Relaxed surfaces of Fe3Zn (Fm-3m)

Miller indices refer to the conventional cell with roughly a = 5.8 Å. A slab's termination, or an adsorbate's site, needn't be the most stable one. Unless it was free, the lattice is the bulk crystal's, which may come from another functional.

A (110) slab (18 Fe and 6 Zn atoms, net moment 48.1 μB), relaxed in r2SCAN:
24
Lattice="4.0964 0 0 0 5.7932 0 0 0 24.381" pbc="T T F"
Zn 0 2.897 6.964
Fe 0 0 7.152
Fe 2.048 1.442 7.151
Fe 2.048 4.352 7.151
Fe 0 1.448 9.072
Fe 2.048 2.897 9.136
Fe 0 4.345 9.072
Zn 2.048 0 9.211
Fe 0 0 11.149
Zn 0 2.897 11.117
Fe 2.048 1.459 11.214
Fe 2.048 4.334 11.214
Fe 0 1.437 13.167
Fe 2.048 2.897 13.232
Fe 0 4.356 13.167
Zn 2.048 0 13.264
Fe 0 0 15.245
Zn 0 2.897 15.17
Fe 2.048 1.449 15.309
Fe 2.048 4.344 15.309
Fe 0 1.455 17.23
Fe 2.048 2.897 17.229
Fe 0 4.338 17.23
Zn 2.048 0 17.417

A (311) slab (36 Fe and 12 Zn atoms, net moment 96.5 μB), relaxed in r2SCAN with the first 18 atoms held:
48
Lattice="7.0952 0 0 2.3651 7.844 0 0 0 24.6203" pbc="T T F"
Zn 2.365 1.426 10.563
Zn 3.548 5.348 10.563
Fe 7.095 2.139 11
Fe 8.278 6.061 11
Fe 4.73 2.852 11.437
Fe 5.913 6.774 11.437
Fe 2.365 3.565 11.873
Fe 3.548 7.487 11.873
Zn 5.913 0.357 12.31
Zn 7.095 4.279 12.31
Fe 3.548 1.07 12.747
Fe 4.73 4.992 12.747
Fe 1.183 1.783 13.183
Fe 2.365 5.705 13.183
Fe 5.913 2.496 13.62
Fe 7.095 6.418 13.62
Zn 3.548 3.209 14.057
Zn 4.73 7.131 14.057
Zn 2.593 3.506 7.086
Fe 3.59 7.47 7.309
Fe 7.313 4.217 7.716
Fe 4.685 5.02 7.997
Fe 3.491 1.082 8.063
Fe 1.202 1.868 8.375
Fe 2.338 5.63 8.392
Zn 5.871 2.376 8.693
Zn 7.091 6.541 8.708
Fe 3.611 3.195 9.279
Fe 4.719 7.131 9.258
Fe 7.055 0.012 9.633
Fe 1.242 3.901 9.791
Fe 5.95 4.62 10.045
Fe 4.709 0.721 10.147
Fe 1.204 3.915 14.473
Fe 7.058 0.015 14.575
Fe 4.67 0.734 14.83
Fe 5.953 4.623 14.987
Fe 2.302 1.44 15.341
Fe 3.558 5.348 15.362
Zn 7.137 2.259 15.927
Zn 8.281 5.938 15.912
Fe 4.711 2.768 16.246
Fe 5.939 6.849 16.229
Fe 2.422 3.553 16.558
Fe 3.592 7.459 16.623
Fe 5.694 0.418 16.904
Fe 4.688 5.009 17.311
Zn 3.32 1.129 17.534

A (210) slab (48 Fe and 16 Zn atoms, net moment 129.5 μB), relaxed in r2SCAN:
64
Lattice="5.7932 0 0 0 12.954 0 0 0 24.5032" pbc="T T F"
Zn 2.897 0.044 7.142
Fe 0 0.036 7.267
Fe 1.41 11.056 7.761
Fe 4.383 11.056 7.761
Fe 1.29 4.706 7.908
Fe 4.503 4.706 7.908
Zn 0 2.561 8.211
Zn 2.897 9.032 8.247
Fe 2.897 2.657 8.39
Fe 0 9.108 8.377
Fe 1.406 7.075 8.889
Fe 4.387 7.075 8.889
Fe 1.456 0.703 9.029
Fe 4.337 0.703 9.029
Zn 0 11.7 9.735
Fe 2.897 11.669 9.672
Fe 0 5.232 9.827
Zn 2.897 5.222 9.774
Fe 1.451 9.696 10.238
Fe 4.342 9.696 10.238
Fe 1.434 3.236 10.299
Fe 4.359 3.236 10.299
Zn 0 7.747 10.87
Fe 2.897 7.744 10.862
Fe 0 1.288 10.975
Zn 2.897 1.306 10.981
Fe 1.472 12.302 11.621
Fe 4.321 12.302 11.621
Fe 1.454 5.867 11.713
Fe 4.339 5.867 11.713
Zn 2.897 10.337 12.215
Fe 0 10.357 12.22
Zn 0 3.912 12.289
Fe 2.897 3.892 12.283
Fe 1.442 8.383 12.791
Fe 4.351 8.383 12.791
Fe 1.425 1.947 12.882
Fe 4.369 1.947 12.882
Fe 2.897 0.008 13.528
Zn 0 12.943 13.522
Fe 0 6.505 13.641
Zn 2.897 6.502 13.633
Fe 1.463 11.013 14.204
Fe 4.33 11.013 14.204
Fe 1.445 4.554 14.265
Fe 4.348 4.554 14.265
Zn 0 9.027 14.729
Fe 2.897 9.017 14.676
Zn 2.897 2.55 14.768
Fe 0 2.58 14.831
Fe 1.441 0.592 15.474
Fe 4.352 0.592 15.474
Fe 1.491 7.174 15.614
Fe 4.303 7.174 15.614
Fe 2.897 5.141 16.126
Fe 0 11.593 16.113
Zn 0 5.218 16.256
Zn 2.897 11.688 16.293
Fe 1.607 9.544 16.595
Fe 4.187 9.544 16.595
Fe 1.487 3.194 16.743
Fe 4.306 3.194 16.743
Fe 2.897 1.26 17.236
Zn 0 1.252 17.362

A (531) slab (33 Fe and 11 Zn atoms, net moment 88.7 μB), relaxed in r2SCAN with the first 16 atoms held:
44
Lattice="7.0952 0 0 -1.1825 6.9959 0 0 0 24.6667" pbc="T T F"
Fe 0 3.598 10.497
Fe 5.913 5.797 10.742
Zn 5.913 0.999 10.987
Fe 4.73 3.198 11.232
Fe 3.548 5.397 11.477
Fe 3.548 0.6 11.721
Zn 2.365 2.798 11.966
Fe 1.183 4.997 12.211
Fe 1.183 0.2 12.456
Fe 0 2.399 12.701
Zn 5.913 4.597 12.945
Fe 4.73 6.796 13.19
Fe 4.73 1.999 13.435
Fe 3.548 4.198 13.68
Zn 2.365 6.396 13.925
Fe 2.365 1.599 14.169
Zn 4.827 0.57 7.116
Fe 3.588 2.75 7.498
Fe 2.414 5.211 7.706
Fe 2.418 0.386 7.888
Zn 1.107 2.581 7.98
Fe 0.062 4.853 8.291
Fe 7.081 0.033 8.554
Fe 5.839 2.219 8.716
Zn 4.769 4.466 8.923
Fe 3.571 6.576 9.324
Fe 3.549 1.748 9.607
Fe 2.392 3.955 9.718
Zn 1.204 6.17 10.068
Fe 1.17 1.382 10.231
Fe 1.189 3.805 14.449
Fe 0.013 6.012 14.655
Zn -0.043 1.223 14.852
Fe 5.875 3.43 15.174
Fe 4.735 5.637 15.291
Fe 4.689 0.729 15.724
Zn 3.498 2.923 15.991
Fe 2.436 5.252 16.192
Fe 2.243 0.402 16.312
Fe 1.094 2.585 16.624
Zn 0.031 4.861 16.923
Fe 6.945 0.03 17.023
Fe 5.854 2.293 17.215
Fe 4.633 4.68 17.396

A (211) slab (27 Fe and 9 Zn atoms, net moment 73.3 μB), relaxed in r2SCAN:
36
Lattice="4.0964 0 0 0 10.0341 0 0 0 23.6002" pbc="T T F"
Fe 2.048 0.935 7.141
Zn 2.048 8.466 7.14
Fe 2.048 3.328 7.235
Fe 2.048 5.988 7.264
Zn 0 4.85 8.106
Fe 0 2.358 8.208
Fe 0 7.394 8.152
Fe 0 9.969 8.254
Fe 2.048 4.216 9.419
Zn 2.048 1.713 9.512
Fe 2.048 6.719 9.488
Fe 2.048 9.241 9.456
Fe 0 0.815 10.635
Fe 0 3.329 10.623
Fe 0 5.827 10.591
Zn 0 8.329 10.583
Fe 2.048 0 11.8
Fe 2.048 2.516 11.812
Zn 2.048 5.017 11.8
Fe 2.048 7.518 11.788
Zn 0 1.705 13.017
Fe 0 4.208 13.009
Fe 0 6.705 12.978
Fe 0 9.219 12.965
Fe 2.048 0.794 14.145
Fe 2.048 3.315 14.112
Zn 2.048 8.321 14.088
Fe 2.048 5.818 14.181
Fe 0 0.065 15.347
Fe 0 2.641 15.448
Fe 0 7.676 15.392
Zn 0 5.184 15.494
Fe 2.048 4.046 16.336
Fe 2.048 6.706 16.365
Zn 2.048 1.568 16.46
Fe 2.048 9.099 16.459

A (531) slab (33 Fe and 11 Zn atoms, net moment 88.9 μB), relaxed in r2SCAN with the first 16 atoms held:
44
Lattice="7.0952 0 0 -1.1825 6.9959 0 0 0 24.6667" pbc="T T F"
Zn 2.365 2.798 10.497
Fe 1.183 4.997 10.742
Fe 1.183 0.2 10.987
Fe 0 2.399 11.232
Zn 5.913 4.597 11.477
Fe 4.73 6.796 11.721
Fe 4.73 1.999 11.966
Fe 3.548 4.198 12.211
Zn 2.365 6.396 12.456
Fe 2.365 1.599 12.701
Fe 1.183 3.798 12.945
Fe 0 5.997 13.19
Zn 0 1.199 13.435
Fe 5.913 3.398 13.68
Fe 4.73 5.597 13.925
Fe 4.73 0.8 14.169
Fe 5.907 6.931 7.278
Fe 5.987 2.095 7.38
Zn 4.796 4.381 7.567
Fe 3.59 6.601 7.834
Fe 3.627 1.802 8.115
Fe 2.38 3.967 8.264
Zn 1.152 6.201 8.444
Fe 1.202 1.463 8.738
Fe 0.011 3.595 9.051
Fe 5.929 5.78 9.296
Zn 5.942 0.98 9.583
Fe 4.746 3.182 9.753
Fe 3.542 5.381 9.998
Fe 3.537 0.584 10.227
Zn 3.543 3.019 14.393
Fe 2.375 5.221 14.67
Fe 2.362 0.422 14.909
Fe 1.163 2.614 15.137
Zn -0.017 4.805 15.286
Fe -1.174 6.951 15.742
Fe 5.924 2.186 15.85
Fe 4.747 4.362 16.193
Zn 3.533 6.596 16.444
Fe 3.554 1.866 16.612
Fe 2.254 4.036 16.778
Fe 1.024 6.232 17.026
Zn 1.171 1.522 17.349
Fe -0.115 3.695 17.449

A (210) slab (24 Fe and 8 Zn atoms, net moment 65 μB), relaxed in r2SCAN with the first 12 atoms held:
32
Lattice="5.7932 0 0 -2.8966 6.477 0 0 0 23.8555" pbc="T T F"
Fe -1.448 3.238 10.308
Fe 1.448 3.238 10.308
Fe 0 1.295 10.956
Zn 2.897 1.295 10.956
Fe -1.448 5.829 11.604
Fe 1.448 5.829 11.604
Zn 0 3.886 12.252
Fe 2.897 3.886 12.252
Fe 1.448 1.943 12.899
Fe 4.345 1.943 12.899
Zn 0 0 13.547
Fe 2.897 0 13.547
Zn 2.897 0.06 7.132
Fe 0 0.048 7.251
Fe -1.487 4.592 7.749
Fe 1.487 4.592 7.749
Zn 0 2.597 8.269
Fe 2.897 2.598 8.382
Fe 1.444 0.686 9.024
Fe 4.349 0.686 9.024
Fe 0 5.188 9.671
Zn 2.897 5.204 9.717
Fe -1.441 4.545 14.239
Fe 1.441 4.545 14.239
Fe 0 2.55 14.752
Zn 2.897 2.537 14.817
Fe 1.384 0.629 15.571
Fe 4.41 0.629 15.571
Fe 2.897 5.039 16.12
Zn 0 5.22 16.279
Fe -1.289 3.065 16.651
Fe 1.289 3.065 16.651
